Relaxed structures: Ti3Pt on amorphous HfSiO4

The learned potential PET-MAD made the oxide and the electrode by melting and quenching. DFT then relaxed the atoms toward forces of 0.1 eV/Å.

A periodic stack of oxide and electrode (Hf19O76Pt18Si19Ti53), relaxed in r2SCAN:
185
Lattice="10.5 0 0 0 10.5 0 0 0 25.7867" pbc="T T T"
O 10.21 3.301 0.029
O 7.752 7.277 0.281
O 7.146 2.227 0.351
Hf 3.79 8.2 0.442
O 5.754 9.238 0.657
O 3.651 4.252 0.816
O 1.804 9.277 0.759
Si 10.329 1.963 0.915
Hf 5.741 0.898 1.121
Si 7.09 8.439 1.187
Hf 10.32 8.383 1.155
O 3.685 0.857 1.366
O 6.201 5.056 1.427
O 8.415 9.387 1.376
O 1.302 1.758 1.597
O 0.556 6.597 1.569
Si 4.598 5.213 1.737
O 3.996 6.681 1.652
Hf 7.524 3.55 2.017
O 9.182 1.894 2.074
O 5.394 2.606 2.137
Hf 3.445 2.674 2.171
O 9.111 4.772 2.184
O 6.644 7.798 2.607
O 0.093 9.85 2.578
O 6.84 0.486 2.681
Si 10.113 5.925 2.727
O 3.524 9.005 2.65
Hf 2.04 10.49 2.668
O 9.164 7.303 2.869
Hf 8.679 0.138 3.158
O 4.121 4.585 3.275
Si 7.778 7.529 3.727
O 3.159 1.625 3.885
O 7.263 3.633 3.936
O 0.355 5.761 4.139
Si 3.861 8.248 4.092
O 4.715 6.856 4.184
O 8.036 8.928 4.47
O 7.542 6.23 4.611
O 2.385 7.863 4.643
O 1.395 0.287 4.678
Si 4.375 5.386 4.713
O 4.737 9.277 4.955
O 8.844 0.706 5.071
O 10.183 3.032 5.122
Si 7.168 4.728 5.104
Si 2.828 0.958 5.463
O 5.602 4.761 5.563
Hf 1.445 6.488 5.705
O 3.157 5.331 5.787
Hf 0.043 1.249 6.119
Ti 7.87 9.948 6.211
O 8.132 4.384 6.341
O 2.015 2.074 6.422
Si 9.693 3.899 6.367
O 0.153 5.153 6.798
Ti 4.407 9.679 6.759
O 9.828 2.749 7.528
Pt 1.92 9.565 7.486
Ti 3.917 5.369 7.827
Ti 5.558 1.394 8.073
Ti 10.455 7.903 8.089
Pt 9.446 10.14 8.095
Ti 2.806 1.598 8.23
Pt 5.352 7.675 8.264
Ti 0.867 5.115 8.694
Ti 6.844 9.761 8.815
Ti 2.495 7.348 8.992
Ti 9.393 1.995 9.308
Pt 4.435 3.403 9.354
Ti 7.966 7.131 9.408
Ti 6.996 3.988 9.64
Ti 4.215 9.773 9.584
Ti 1.27 10.114 9.848
Pt 1.538 2.856 10.103
Ti 5.288 6.233 10.244
Pt 9.475 4.484 10.375
Ti 0.136 7.119 10.624
Ti 6.312 1.168 10.703
Ti 2.768 5.16 10.698
Ti 8.884 9.983 10.719
Ti 3.292 1.313 11.262
Ti 6.486 8.604 11.322
Ti 5.318 3.81 11.803
Ti 7.563 5.657 11.813
Ti 2.749 8.166 11.792
Ti 0.303 1.532 11.914
Ti 8.127 2.734 12.044
Pt 0.506 9.356 12.198
Ti 0.427 4.81 12.469
Pt 4.568 9.92 12.558
Ti 5.091 6.695 12.813
Pt 7.802 0.151 13.029
Ti 8.817 7.986 13.067
Pt 2.837 5.585 13.235
Ti 5.7 1.768 13.497
Ti 2.76 2.816 13.539
Ti 2.268 10.319 13.836
Pt 6.868 4.154 13.985
Pt 0.156 2.807 14.057
Ti 0.753 7.444 14.37
Pt 6.957 6.903 14.51
Ti 6.138 9.338 14.529
Ti 9.968 10.358 14.486
Ti 9.32 5.385 14.596
Ti 3.377 7.627 14.862
Ti 8.29 2.244 15.088
Ti 4.718 4.868 15.206
Ti 4.142 1.063 15.343
Ti 1.687 4.743 15.379
Ti 9.021 8.14 15.803
Ti 1.382 1.613 16.012
Pt 6.113 2.627 16.426
Ti 1.429 9.253 16.425
Ti 7.589 5.105 16.553
Pt 4.157 9.38 16.572
Pt 9.942 3.636 16.717
Ti 5.477 7.178 16.654
Pt 3.412 3.236 16.775
Pt 9.659 0.514 16.858
Ti 0.223 6.264 16.945
Ti 7.055 10.434 17.094
Ti 3.005 6.252 17.587
Ti 4.725 1.094 18.024
Ti 8.067 2.374 17.983
Ti 5.366 4.67 18.004
O 6.785 6.519 18.028
Ti 1.508 3.845 18.18
O 7.227 9.197 18.692
Si 6.934 7.672 19.202
O 2.667 6.72 19.817
O 0.024 6.504 19.943
O 5.123 0.918 19.997
O 7.585 2.406 20.012
Hf 7.191 0.292 20.09
O 5.904 4.624 20.09
O 8.21 7.251 20.069
O 5.629 7.665 20.146
O 10.379 9.073 20.133
O 1.555 4.297 20.198
Si 1.417 5.901 20.443
Hf 4.507 6.131 20.452
O 2.613 0.147 20.607
Si 9.646 7.713 20.556
Si 6.947 3.698 20.901
Si 3.896 1.004 21.094
O 0.602 1.96 21.246
Hf 0.793 10.356 21.312
O 8.388 4.258 21.373
O 3.413 2.504 21.466
O 7.391 9.394 21.567
Hf 9.207 2.398 21.677
O 1.344 5.89 22.081
O 6.353 2.923 22.203
Hf 1.811 3.442 22.153
O 9.505 7.862 22.243
O 4.077 5.644 22.325
O 4.568 0.322 22.426
Si 8.015 8.556 22.769
O 1.553 8.964 22.802
O 10.483 0.322 23.219
O 10.345 3.437 23.178
O 7.214 7.254 23.262
O 8.347 1.709 23.597
Hf 0.818 7.11 23.643
Si 4.014 0.555 23.916
O 2.5 1.179 23.874
O 2.413 4.018 23.925
O 8.265 9.602 24.041
Si 9.179 0.434 24.157
Hf 6.607 2.798 24.201
Hf 3.729 5.39 24.235
Si 9.776 4.193 24.513
O 5.555 4.459 24.452
O 10.262 5.713 24.549
Hf 1.506 10.005 24.544
O 8.112 4.324 24.56
O 5.183 1.347 24.739
O 3.632 9.653 24.675
Hf 6.836 6.109 24.793
O 2.49 7.031 24.777
O 0.021 8.505 24.939
O 5.045 6.932 25.098
O 10.042 0.689 25.595

A periodic stack of oxide and electrode (Hf19O76Pt18Si19Ti53), relaxed in r2SCAN:
185
Lattice="10.5 0 0 0 10.5 0 0 0 25.1737" pbc="T T T"
O 10.066 8.18 0.031
O 3.831 4.679 0.051
O 1.802 6.944 0.223
O 4.878 0.16 0.325
O 8.769 0.312 0.265
O 2.16 9.956 0.26
O 3.254 2.131 0.707
Si 2.699 3.702 0.692
O 7.372 8.114 0.944
Hf 5.576 8.772 0.937
Hf 8.731 6.752 1.246
Hf 1.097 8.628 1.197
O 9.71 2.422 1.467
Si 9.434 0.834 1.639
O 7.084 5.551 1.711
O 9.646 4.862 1.793
Hf 4.827 1.405 1.922
O 5.861 3.062 1.991
O 0.257 0.008 2.067
O 2.569 4.149 2.235
O 4.551 7.829 2.341
O 6.145 10.293 2.464
Si 6.518 4.413 2.674
O 10.017 7.788 2.68
O 8.444 0.871 2.955
O 2.279 8.995 3.001
Hf 9.63 3.535 3.266
O 3.674 0.952 3.463
O 1.116 2.358 3.573
Si 3.567 8.113 3.557
Si 7.316 10.362 3.607
Si 1.954 3.793 3.661
O 7.698 3.859 3.684
O 5.367 5.027 3.663
Hf 1.638 0.352 3.785
O 8.078 8.973 3.97
O 0.692 4.744 4.057
O 2.857 6.787 4.226
Si 9.62 8.399 4.162
O 3.208 3.822 4.652
O 0.056 9.665 4.678
O 4.331 8.869 4.753
O 6.552 0.503 4.896
Si 4.657 4.454 4.975
O 9.732 7.224 5.294
Hf 4.494 0.159 5.516
O 9.457 3.484 5.475
O 2.254 0.414 5.652
O 5.556 3.382 5.766
Si 2.932 6.542 5.823
O 4.394 5.761 6.006
Ti 7.548 3.561 6.138
Hf 10.334 5.238 6.08
O 1.87 5.497 6.471
O 2.567 7.849 6.677
Ti 10.487 10.323 6.7
Ti 7.348 0.812 6.805
O 3.167 2.842 7.055
Ti 9.773 2.398 7.288
Ti 9.482 7.705 7.293
Ti 2.562 1.092 7.564
Ti 4.981 2.735 7.727
Ti 5.298 5.729 7.909
Si 3.046 9.049 7.89
Ti 2.032 3.936 8.142
Ti 6.985 8.276 8.054
Ti 7.972 5.54 8.17
Ti 5.129 0.048 8.347
Ti 1.425 6.74 8.29
Ti 7.58 2.701 8.903
Pt 0.752 9.36 8.886
Ti 10.133 4.675 9.082
Pt 4.63 7.884 9.108
Ti 8.66 10.44 9.058
Ti 0.696 1.537 9.483
Pt 5.607 4.013 9.939
Ti 9.401 7.539 10.039
Pt 3.233 2.34 10.13
Ti 3.501 5.53 10.137
Ti 6.647 6.43 10.33
Ti 2.741 10.215 10.444
Pt 6.796 9.155 10.479
Pt 2.092 7.75 10.748
Ti 5.619 1.266 10.802
Pt 9.528 2.748 10.819
Ti 1.164 4.421 11.463
Ti 10.438 9.988 11.589
Ti 8.749 5.277 11.656
Ti 4.698 7.997 11.675
Pt 7.987 0.676 11.87
Ti 7.159 3.185 11.864
Ti 1.421 1.828 12.162
Ti 3.99 3.488 12.409
Ti 0.346 7.148 12.378
Pt 5.756 5.478 12.517
Ti 8.015 7.951 12.469
Pt 3.889 0.628 12.59
Pt 3.027 5.992 12.804
Ti 6.015 9.895 13.279
Ti 2.824 8.886 13.398
Ti 9.47 2.884 13.571
Ti 6.156 2.06 14.019
Pt 9.833 5.497 14.057
Ti 8.79 0.055 14.176
Ti 1.129 0.289 14.198
Ti 1.518 3.684 14.349
Ti 5.305 7.442 14.288
Ti 7.342 4.905 14.405
Pt 10.443 8.432 14.51
Ti 3.409 1.9 14.74
Ti 1.687 6.545 14.864
Ti 4.313 4.437 15.104
Pt 7.787 8.264 15.059
Ti 4.237 10.024 15.533
Pt 8.056 2.224 15.817
Ti 6.804 10.485 15.945
Ti 0.033 1.61 16.093
Pt 3.648 7.63 16.178
Ti 1.575 9.118 16.337
Pt 6.348 6.417 16.359
Ti 10.173 4.047 16.518
Ti 9.183 6.473 16.524
Ti 5.222 2.415 16.839
Ti 2.506 3.034 16.971
Pt 2.069 5.454 17.023
Ti 7.202 4.234 17.149
Ti 4.48 5.505 17.78
O 0.86 9.002 18.202
O 0.178 0.992 18.25
O 10.241 3.573 18.642
O 9.621 6.405 18.678
O 4.794 2.149 18.804
Hf 1.064 7.018 18.829
O 2.127 2.231 19.046
Si 9.11 4.824 19.011
O 7.595 4.145 19.116
Si 0.123 10.113 19.209
Si 0.396 2.292 19.445
O 9.246 9.352 19.595
Si 3.532 1.697 19.717
O 4.602 5.283 19.811
Hf 5.798 3.684 19.857
O 3.637 0.169 20.11
O 2.532 7.832 20.096
O 9.927 1.379 20.443
O 1.303 5.619 20.53
O 1.113 10.17 20.563
O 9.359 4.826 20.66
O 3.896 2.682 20.997
O 0.861 3.095 21.032
Hf 3.223 6.175 21.022
Hf 8.463 8.871 21.318
O 6.842 10.15 21.304
Si 0.28 4.619 21.358
O 7.173 7.318 21.446
Hf 2.983 9.343 21.386
O 6.472 3.832 21.735
O 4.525 7.701 21.798
Hf 0.496 1.094 22.149
O 9.902 7.785 22.173
Si 3.475 3.083 22.543
O 3.343 4.701 22.506
Si 5.997 7.426 22.529
Si 6.159 10.268 22.738
O 9.324 10.341 22.727
O 4.523 10.424 22.748
O 2.187 7.056 22.77
O 0.216 4.908 22.94
O 1.921 10.201 22.859
O 2.254 2.13 23.044
O 5.722 6.088 23.446
O 6.428 8.771 23.438
O 4.675 2.654 23.546
O 7.043 0.866 23.601
Hf 6.171 4.069 23.599
O 9.773 2.019 23.686
Hf 0.232 6.94 23.664
Si 8.654 0.804 23.888
Hf 3.235 0.606 24.296
Hf 3.396 6.424 24.301
O 7.782 3.567 24.515
O 9.248 5.874 24.682
O 4.35 7.983 24.794
Hf 9.749 3.904 24.985
O 1.271 3.787 25.16

A periodic stack of oxide and electrode (Hf19O76Pt18Si19Ti53), relaxed in r2SCAN:
185
Lattice="10.5 0 0 0 10.5 0 0 0 25.889" pbc="T T T"
Hf 10.158 5.945 0.622
O 1.105 7.354 0.841
Si 2.04 8.661 0.759
O 7.935 9.245 0.757
Hf 0.623 2.405 0.893
O 9.13 2.08 0.986
Si 5.146 8.429 1.341
O 5.575 6.848 1.352
O 3.503 8.217 1.461
O 1.426 9.923 1.596
Hf 3.919 5.91 1.716
O 8.866 6.855 1.722
O 7.205 3.355 1.909
O 2.252 2.732 1.996
O 0.09 4.582 2.189
O 4.625 3.931 2.386
Hf 8.145 8.467 2.618
O 5.897 9.083 2.602
O 4.439 1.349 2.782
O 10.481 1.263 2.857
Si 3.55 2.672 2.866
Si 6.177 3.824 3.043
Si 0.58 10.238 2.968
O 9.887 9.196 3.147
Hf 8.537 1.906 3.337
O 2.944 6.398 3.332
O 7.58 0.254 3.38
O 6.334 5.277 3.696
Si 10.451 4.931 3.766
Hf 5.564 0.277 3.979
O 8.876 4.797 4.137
O 6.519 2.697 4.151
O 0.52 6.377 4.233
O 1.604 10.241 4.205
O 3.283 3.104 4.408
O 7.787 7.31 4.372
Si 7.602 5.751 4.638
O 4.153 9.538 4.569
O 0.758 3.818 4.672
Si 2.078 6.639 4.665
Si 2.689 9.578 5.197
O 8.742 1.933 5.335
Si 2.229 3.878 5.382
O 2.21 8.032 5.465
O 2.56 5.443 5.66
O 5.443 1.137 5.802
O 7.361 5.03 6.127
Hf 6.858 2.679 6.431
O 2.684 0.031 6.529
O 2.469 3.152 6.79
Hf 3.938 1.723 7.126
Ti 9.194 1.418 7.205
O 5.222 3.453 7.346
Ti 9.063 4.767 7.367
Ti 7.467 8.902 7.994
Ti 6.344 5.152 8.101
Ti 1.51 0.168 8.17
Ti 0.444 7.88 8.541
Pt 7.045 0.817 8.657
Ti 2.376 4.043 8.679
Pt 0.195 2.461 8.839
Ti 3.282 7.142 8.972
Pt 0.245 5.417 9.174
Ti 4.601 9.952 9.181
Pt 5.804 7.319 9.297
Ti 5.389 2.805 9.421
Ti 8.291 3.617 9.4
Ti 8.466 6.739 9.473
Ti 9.594 10.143 9.532
Ti 2.93 1.612 9.989
Ti 2.031 9.242 10.366
Ti 3.964 4.907 10.819
Ti 7.247 9.136 10.774
Ti 7.753 1.392 11.093
Ti 1.727 6.522 11.053
Pt 0.569 1.053 11.243
Ti 0.89 3.638 11.156
Ti 6.626 5.538 11.194
Pt 10.031 8.146 11.242
Ti 5.072 0.717 11.431
Ti 4.518 8.174 11.372
Ti 9.428 5.635 11.878
Pt 5.824 3.126 12.28
Pt 8.723 3.361 12.334
Ti 9.248 10.179 12.603
Ti 3.042 2.392 12.975
Ti 1.604 10.207 13.069
Ti 6.667 10.034 13.184
Pt 1.59 5.003 13.261
Pt 2.949 7.469 13.302
Ti 8.106 7.461 13.311
Pt 4.036 10.069 13.462
Ti 4.151 5.061 13.638
Ti 0.421 7.643 13.603
Ti 0.302 2.332 13.752
Ti 7.106 4.848 14.012
Ti 5.581 7.534 14.171
Ti 8.051 1.759 14.291
Ti 9.98 5.147 14.786
Ti 5.201 2.825 14.884
Pt 0.002 10.286 15.055
Ti 2.333 1.072 15.504
Ti 2.429 3.735 15.536
Ti 8.038 9.601 15.466
Ti 5.176 0.133 15.627
Ti 2.914 8.816 15.642
Pt 10.005 7.611 15.879
Ti 2.055 6.313 16.051
Ti 4.865 5.446 16.225
Ti 7.651 6.662 16.152
Pt 8.182 4.127 16.4
Ti 9.896 1.924 16.452
Pt 5.652 8.295 16.6
Pt 7.087 1.629 16.657
Ti 0.934 9.347 17.243
Pt 4.446 2.535 17.377
Pt 1.587 2.512 17.648
Ti 10.364 4.662 17.685
Ti 3.473 0.191 17.905
Ti 3.758 7.5 17.992
Ti 6.149 10.313 18.135
Ti 6.494 3.752 18.183
O 1.971 6.344 18.223
Ti 3.124 4.546 18.304
O 9.91 6.194 19.117
O 0.66 8.52 19.225
Si 0.861 6.87 19.293
O 6.235 9.085 19.708
O 8.741 9.294 19.773
O 3.939 7.914 20.048
Si 4.435 9.552 20.034
O 6.857 4.155 20.085
O 2.855 10.363 20.065
Hf 8.717 4.961 20.39
Si 10.229 9.304 20.385
O 0.381 0.254 20.524
O 3.297 4.737 20.502
Si 7.526 8.485 20.473
O 1.548 6.579 20.733
O 7.696 6.882 20.682
O 1.993 2.328 20.774
Si 1.866 0.757 20.966
Hf 5.125 3.786 21.131
Hf 1.444 4.173 21.188
O 7.981 0.929 21.648
O 9.327 3.278 21.643
Hf 3.58 6.707 21.644
O 10.152 8.457 21.745
O 4.691 9.919 21.656
O 5.758 2.156 21.931
O 10.256 5.451 21.894
O 5.315 5.692 21.877
O 7.161 8.867 22.022
Si 8.926 1.909 22.434
Hf 6.311 0.345 22.536
O 2.343 8.259 22.504
O 2.1 0.582 22.668
Hf 0.687 7.097 22.714
O 7.797 5.322 22.844
Hf 6.682 7.005 22.792
O 10.155 0.993 22.92
O 2.25 5.581 22.89
O 1.096 3.145 23.211
O 4.054 3.52 23.197
O 4.73 7.758 23.177
Si 1.011 1.516 23.582
Hf 9.382 4.564 23.591
Hf 3.583 9.412 23.57
O 4.571 0.756 23.895
O 8.511 2.641 23.893
Si 4.531 2.357 24.303
O 7.162 10.426 24.317
O 10.344 6.32 24.379
Hf 2.497 4.287 24.529
O 7.289 7.739 24.518
O 5.912 2.735 25.055
O 0.98 1.304 25.163
O 2.446 9.12 25.158
O 3.291 2.64 25.319
Si 7.07 9.15 25.3
O 0.734 4.079 25.643
O 8.606 4.72 25.55
Hf 7.716 2.99 25.806
O 5.448 9.13 25.799
O 3.218 5.533 25.873

A periodic stack of oxide and electrode (Hf19O76Pt18Si19Ti53), relaxed in r2SCAN:
185
Lattice="10.5 0 0 0 10.5 0 0 0 25.7889" pbc="T T T"
O 5.672 6.055 0.034
Si 6.306 7.512 0.059
O 9.48 2.619 0.213
Hf 3.719 5.723 0.202
Si 0.468 2.043 0.493
O 3.935 3.805 0.509
O 9.685 6.895 0.619
O 0.277 0.438 0.804
O 6.812 2.878 0.793
O 3.555 0.27 0.911
Hf 5.024 2.054 1.033
Si 8.321 3.132 1.238
O 1.813 5.284 1.234
Hf 0.894 7.007 1.465
O 7.027 7.844 1.535
O 8.617 4.655 1.556
O 1.058 2.666 1.893
O 9.704 8.98 1.906
O 1.733 9.161 2.099
O 3.964 6.062 2.199
Si 0.311 10.086 2.184
Si 3.256 9.879 2.257
O 6.24 0.709 2.399
Hf 8.469 6.435 2.373
O 4.445 8.843 2.394
O 8.56 2.194 2.648
O 3.969 2.424 2.646
Hf 2.915 4.036 2.59
O 10.357 6.486 3.171
Si 7.238 1.47 3.44
O 0.195 0.45 3.526
Hf 6.125 8.847 3.465
O 3.037 0.14 3.687
Hf 0.129 2.669 3.8
O 7.532 5.37 3.817
Si 4.03 6.327 3.838
O 1.333 4.289 3.913
O 8.039 7.973 3.933
O 7.891 0.181 4.278
O 3.914 4.771 4.283
O 2.57 7.018 4.252
O 5.3 7.222 4.265
O 6.623 2.542 4.44
O 9.415 3.798 4.893
O 5.3 9.937 4.918
Si 3.967 0.329 5.037
Hf 0.926 6.202 4.977
Si 8.249 4.889 5.143
O 1.335 1.922 5.213
O 10.48 8.419 5.243
Si 8.909 7.926 5.304
O 4.137 1.849 5.511
Hf 0.977 10.367 5.597
O 9.116 6.306 5.653
Si 8.127 0.118 5.917
O 2.984 10.041 6.137
O 9.649 0.555 6.288
O 8.05 8.971 6.287
Hf 5.941 2.717 6.391
Hf 2.47 3.219 6.427
O 7.359 4.402 6.427
O 1.501 4.983 6.448
O 7.099 1.067 6.623
O 4.295 3.718 7.164
Ti 4.382 8.815 7.488
Ti 2.655 0.247 8.166
Ti 10.306 0.674 8.309
Ti 8.171 4.592 8.311
Ti 0.889 5.66 8.26
Ti 0.618 8.545 8.41
Pt 5.301 0.454 8.498
Ti 7.444 8.621 8.616
Pt 1.472 2.622 8.885
Ti 4.095 2.969 8.969
Pt 9.225 6.748 9.258
Pt 2.928 7.815 9.259
Pt 6.611 2.904 9.355
Ti 5.301 6.606 9.498
Ti 7.25 0.47 10.321
Ti 2.744 5.294 10.346
Ti 4.835 9.271 10.363
Ti 9.42 9.418 10.402
Ti 1.522 10.137 10.448
Ti 10.425 4.227 10.45
Pt 7.233 5.365 10.581
Pt 9.858 1.657 10.788
Ti 0.688 7.218 10.927
Pt 4.853 1.426 11.154
Ti 4.945 4.182 11.279
Ti 2.282 2.585 11.353
Ti 7.178 7.999 11.352
Ti 7.745 3.035 11.765
Ti 4.512 7.262 12.297
Ti 9.153 5.85 12.414
Pt 2.11 8.444 12.633
Ti 0.642 0.567 12.749
Ti 1.388 5.267 12.738
Ti 3.437 0.144 12.833
Ti 6.085 10.056 12.918
Ti 8.532 0.631 13.073
Ti 9.524 8.492 13.124
Ti 10.122 3.262 13.196
Ti 6.63 5.261 13.222
Pt 3.789 4.692 13.451
Ti 5.355 2.437 13.55
Ti 2.175 2.372 14.089
Ti 6.835 7.876 14.398
Pt 0.492 7.128 14.612
Ti 7.867 3.3 14.833
Ti 3.034 6.766 14.753
Pt 4.441 8.823 14.782
Ti 1.5 9.608 15.102
Pt 7.195 0.798 15.237
Ti 10.132 1.432 15.31
Ti 8.7 6.003 15.311
Ti 0.897 4.544 15.434
Ti 4.309 0.827 15.477
Ti 5.795 5.574 15.694
Ti 9.089 9.357 15.724
Ti 3.832 3.612 15.816
Pt 1.803 2.078 16.712
Ti 6.17 2.717 16.94
Pt 9.624 3.56 16.892
Pt 2.848 5.868 17.06
Pt 7.243 7.301 17.139
Ti 0.817 7.457 17.088
Ti 6.154 10.06 17.054
Ti 4.599 7.777 17.172
Pt 3.095 9.89 17.189
Ti 0.491 10.37 17.6
Ti 8.696 1.239 17.968
Ti 7.83 4.857 18.04
Ti 4.813 4.693 18.134
Si 8.721 8.799 18.146
Ti 3.799 1.695 18.303
Ti 1.632 4.018 18.419
O 10.402 8.498 18.761
O 3.497 3.64 19.052
O 10.349 0.862 19.232
Si 6.577 2.898 19.433
O 8.2 9.837 19.389
O 7.483 1.613 20.044
O 7.659 4.222 19.992
O 3.124 1.425 20.277
O 0.849 6.633 20.28
Si 0.396 8.171 20.332
O 1.426 3.761 20.486
Si 7.39 0.073 20.579
Hf 1.252 0.776 20.615
O 5.924 9.81 20.617
O 1.462 9.329 20.697
O 5.569 3.227 20.837
Hf 3.536 3.263 21.091
O 9.617 8.306 21.287
O 3.172 5.324 21.678
Hf 0.922 5.28 21.772
O 4.5 7.739 21.766
Si 5.72 8.828 21.909
Hf 7.282 4.392 21.987
O 7.867 0.14 22.119
O 7.026 7.947 22.188
O 8.968 5.582 22.332
O 0.773 1.403 22.427
Si 4.307 6.248 22.404
O 5.678 5.431 22.558
O 3.025 2.614 22.92
Hf 8.821 7.549 22.867
O 7.374 2.836 23.145
O 1.159 6.872 23.081
O 5.442 9.913 23.141
O 0.777 3.961 23.26
Si 1.464 2.514 23.397
Hf 6.981 0.976 23.72
O 2.662 9.121 23.805
O 3.611 6.544 23.901
Si 2.228 7.588 24.021
O 9.918 8.659 24.18
O 7.557 7.721 24.83
Hf 4.152 10.027 24.76
O 5.219 1.249 24.887
O 1.42 2.101 24.992
O 7.954 0.121 25.163
O 2.158 7.371 25.642
O 5.13 8.585 25.56
Hf 8.912 8.986 25.733

A periodic stack of oxide and electrode (Hf19O76Pt18Si19Ti53), relaxed in r2SCAN:
185
Lattice="10.5 0 0 0 10.5 0 0 0 26.2478" pbc="T T T"
O 3.789 0.855 0.142
O 1.596 9.876 0.214
Hf 8.526 6.178 0.264
O 10.348 2.946 0.433
O 4.676 8.44 0.365
O 7.192 4.793 0.69
Si 5.904 3.931 1.107
O 9.616 0.062 1.304
O 4.516 4.872 1.268
Hf 1.078 6.842 1.535
O 3.162 6.846 1.72
O 7.84 7.49 1.772
Si 1.89 9.998 1.833
Si 4.835 8.969 1.944
Hf 10.179 1.897 2.025
O 9.888 5.82 2.009
Hf 7.967 9.487 2.002
O 6.089 10.005 2.05
O 3.413 9.675 2.23
O 1.906 4.748 2.359
Si 3.392 5.376 2.402
O 0.93 8.792 2.417
O 1.418 0.883 2.561
O 6.135 3.366 2.592
O 8.333 1.927 2.771
O 5.297 7.761 2.944
Si 7.453 3.072 3.526
O 0.281 2.917 3.691
O 8.315 4.479 3.662
Hf 8.024 6.559 3.682
O 1.295 6.777 3.688
O 8.825 8.737 3.737
Hf 0.268 4.975 3.871
O 3.947 5.461 3.945
Hf 0.202 8.318 4.427
O 3.479 2.175 4.711
Hf 1.62 1.751 4.756
O 9.639 6.473 4.787
O 3.945 9.245 4.79
O 6.856 2.527 4.91
Hf 4.897 7.457 4.875
O 6.699 6.541 5.14
O 1.194 10.257 5.136
O 1.723 4.554 5.35
Si 3.203 5.165 5.474
Hf 5.139 2.408 5.865
O 3.337 6.691 6.007
O 4.32 4.257 6.199
Si 4.147 9.645 6.333
O 0.289 8.403 6.424
O 1.052 2.199 6.581
O 5.407 8.608 6.59
O 4.607 0.626 6.715
Si 1.104 9.867 6.841
O 2.742 9.263 7.124
Ti 7.162 5.587 7.412
Ti 1.605 3.701 7.732
Ti 9.547 8.869 7.972
Ti 3.104 7.191 8.105
Ti 6.556 8.677 8.239
Ti 0.023 1.511 8.305
Ti 7.328 2.806 8.277
Ti 4.804 4.155 8.254
Ti 4.898 1.116 8.713
Pt 7.915 0.323 8.786
Ti 9.427 4.446 8.793
Pt 8.481 6.93 9.142
Pt 5.31 6.574 9.244
Ti 2.028 9.799 9.441
Pt 2.859 2.331 9.519
Ti 2.833 5.18 9.938
Ti 0.724 7.239 9.865
Pt 4.963 9.327 9.997
Ti 7.005 4.804 10.199
Ti 9.781 9.886 10.355
Pt 5.435 2.866 10.548
Pt 0.676 3.922 10.52
Ti 8.746 2.554 10.807
Ti 3.28 7.663 10.857
Ti 0.947 1.354 11.049
Ti 6.699 0.603 11.064
Ti 7.574 8.23 11.176
Ti 9.299 5.417 11.506
Ti 3.816 0.53 11.654
Ti 4.897 5.593 12.001
Ti 3.026 3.286 12.063
Ti 1.489 9.212 12.065
Ti 1.634 5.91 12.387
Pt 9.836 7.918 12.431
Ti 5.239 8.639 12.675
Ti 9.376 0.224 12.861
Pt 7.069 6.602 13.073
Pt 5.201 2.845 13.247
Ti 0.063 3.242 13.208
Ti 7.523 3.939 13.331
Pt 1.637 0.938 13.464
Pt 3.293 7.316 13.77
Ti 6.09 0.406 13.944
Ti 9.674 5.873 14.11
Ti 3.412 9.803 14.546
Pt 8.333 1.72 14.611
Ti 4.731 5.284 14.743
Ti 0.844 8.225 14.727
Ti 3.247 2.454 14.866
Ti 8.565 8.458 14.937
Ti 1.614 4.977 15.003
Ti 5.781 8.197 15.385
Ti 0.192 0.918 15.537
Pt 7.443 5.823 15.746
Ti 6.15 2.989 15.841
Ti 9.193 3.863 15.778
Pt 4.782 0.618 16.3
Ti 7.369 0.009 16.441
Ti 3.11 7.201 16.354
Ti 10.163 6.605 16.566
Pt 0.995 3.018 16.724
Pt 2.133 9.659 16.789
Ti 3.514 4.21 16.955
Ti 10.042 9.458 17.227
Ti 5.396 6.169 17.605
Ti 7.523 7.947 17.553
Ti 2.695 1.46 17.741
Ti 9.024 2.129 17.72
Ti 4.862 8.996 17.784
Ti 7.344 4.547 18.028
Pt 5.254 2.82 18.076
O 5.827 7.772 18.924
O 10.403 9.497 19.291
O 8.448 7.694 19.399
Hf 0.387 0.9 19.784
O 2.4 1.373 19.798
O 9.476 2.438 19.822
O 8.12 4.83 19.852
Hf 4.226 4.747 19.965
O 0.422 7.05 20.092
Si 9.823 8.209 20.082
Hf 6.848 6.555 20.237
O 2.514 5.567 20.434
O 4.491 2.872 20.604
Si 9.207 3.869 20.612
O 0.137 4.558 20.837
Si 3.509 1.665 20.986
Si 1.065 5.878 21.011
O 4.362 0.331 21.332
O 5.34 5.734 21.54
O 9.471 8.716 21.573
O 6.794 9.082 21.642
O 0.571 0.365 21.774
O 8.605 3.599 22.091
O 7.824 6.742 22.106
O 2.686 2.13 22.307
Si 8.079 8.302 22.271
O 7.074 1.511 22.435
Hf 5.825 0.06 22.569
O 1.065 6.351 22.582
O 3.547 4.504 22.796
Si 7.466 2.952 23.044
Si 5.064 5.064 23.025
O 6.15 3.88 23.225
Si 0.896 10.451 23.283
Si 2.666 3.297 23.408
O 1.131 3.639 23.691
O 2.457 10.431 23.716
O 8.235 8.908 23.795
O 0.433 8.933 23.925
O 4.948 1.026 24.227
O 5.69 9.177 24.311
O 0.002 0.81 24.42
O 4.926 5.906 24.405
Hf 0.922 6.971 24.41
O 8.221 2.818 24.465
O 2.855 7.902 24.699
Hf 10.053 3.412 24.817
O 3.342 2.997 24.861
Si 7.106 8.661 24.957
O 9.796 5.411 25.052
Hf 3.685 9.828 25.104
O 7.199 7.137 25.407
Si 4.451 1.987 25.452
Hf 10.066 9.767 25.69
Hf 3.851 6.652 25.88
O 1.894 5.995 25.959
O 7.897 9.546 26.114
O 5.584 2.823 26.241
O 10.272 7.718 26.208
